Relaxed point defects in SnCaSe2 (I41/amd)

Each is one defect in a periodic cell, named by the atoms that it adds and removes. Nearby atoms may have rearranged, and its site needn't be the most stable one. Unless it was free, the lattice is the bulk crystal's, which may come from another functional.

Se in place of one Ca atom (Ca11Se25Sn12, charge -1, atomic moments summing to 0.7 μB), relaxed in r2SCAN+rVV10:
48
Lattice="2.9789 -8.9367 -5.9831 2.9789 8.9367 -5.9831 8.9367 -2.9789 5.9831" pbc="T T T"
Se 6.149 -0.06 -9.201
Sn 6.034 -2.975 -8.862
Sn 6.019 2.939 -8.832
Se 4.796 0.148 -6.942
Se 3.002 -5.994 -6.017
Ca 5.99 -5.985 -5.954
Se 6.023 -3.072 -5.965
Se 11.971 -3.006 -5.976
Sn 8.869 -2.921 -6.003
Se 8.965 0.004 -5.988
Ca 11.936 -0.016 -5.963
Sn 3.04 2.966 -6.006
Sn 8.868 2.952 -5.988
Sn 2.982 -3.037 -5.91
Se 6.086 3.192 -5.895
Ca 11.908 -2.956 -3.064
Sn 8.958 0.016 -3.069
Sn 9.016 -5.985 -2.958
Se 5.919 -5.947 -2.992
Se 11.899 -5.943 -2.993
Ca 5.972 -2.942 -3.039
Se 5.907 0.01 -2.968
Se 11.842 0.022 -3.028
Ca 6.001 2.967 -3.002
Se 5.916 5.969 -2.971
Se 9.03 -8.954 -2.894
Ca 6.08 -8.92 -2.894
Se 3.011 -3.019 -2.919
Se 8.96 -2.988 -2.939
Se 3.036 2.999 -2.931
Se 8.977 2.979 -2.929
Sn 3.097 -0.016 -2.827
Se 5.935 -2.959 -0.075
Sn 5.972 0.025 -0.119
Se 9.058 -5.991 0.039
Ca 8.813 -2.987 -0.032
Ca 2.986 -2.898 0.041
Se 9.038 -0.022 0.049
Ca 8.952 2.943 0.017
Se 11.919 2.896 -0.047
Se 5.987 2.986 -0.039
Se 3.036 0.024 0.156
Se 11.687 -3.164 0.375
Se 8.943 -2.99 2.923
Ca 8.961 -5.962 2.991
Sn 6.046 -2.971 2.995
Ca 8.993 -0.005 2.994
Sn 8.935 -2.992 5.91

Ca in place of one Se atom (Ca13Se23Sn12, charge -1, atomic moments summing to 1.5 μB), loosely relaxed in r2SCAN+rVV10:
48
Lattice="2.9789 -8.9367 -5.9831 2.9789 8.9367 -5.9831 8.9367 -2.9789 5.9831" pbc="T T T"
Sn 6.033 -1.185 -9.007
Sn 6.237 3.114 -8.5
Sn 8.843 -2.965 -6.081
Ca 11.764 0.044 -6.08
Sn 3.502 8.179 -6.097
Ca 5.983 -5.941 -5.986
Sn 3.085 -3.091 -5.99
Ca 5.917 -0.117 -5.958
Se 8.86 0.031 -6.035
Se 11.825 -3.003 -5.893
Se 2.961 -0.12 -5.939
Sn 2.937 2.755 -5.867
Ca 5.916 5.992 -5.862
Se 5.927 -3.068 -5.817
Se 6.059 2.95 -5.84
Ca 13.956 -1.758 -4.458
Se 11.856 -0.188 -3.114
Ca 6.044 -8.97 -3.001
Se 8.976 -9.002 -2.955
Se 11.872 -6.084 -2.988
Sn 9.06 -6.027 -2.971
Sn 8.967 -0.061 -2.985
Se 5.863 0.007 -3.019
Se 2.993 2.793 -2.956
Ca 11.94 2.904 -2.976
Se 5.881 5.95 -2.963
Se 5.944 -5.983 -2.942
Ca 5.94 -2.977 -2.94
Se 8.848 -3.039 -2.919
Sn 2.914 0.004 -2.865
Se 8.967 2.909 -2.907
Ca 5.951 2.998 -2.914
Sn 8.944 5.917 -2.941
Se 3.012 -3.191 -2.822
Ca 11.626 -3.221 -2.838
Se 11.966 -8.86 -0.205
Se 11.921 2.526 -0.127
Se 5.916 -2.967 -0.007
Ca 8.88 -3.037 -0.009
Se 9.099 -0.081 0.004
Sn 6.063 0.052 -0.047
Se 6.026 3.016 -0.018
Se 8.984 -6.005 0.053
Sn 6.064 -5.933 0.115
Se 3.348 0.089 0.112
Ca 9.049 2.963 0.054
Se 8.803 -3.025 2.801
Ca 8.97 -0.113 2.939
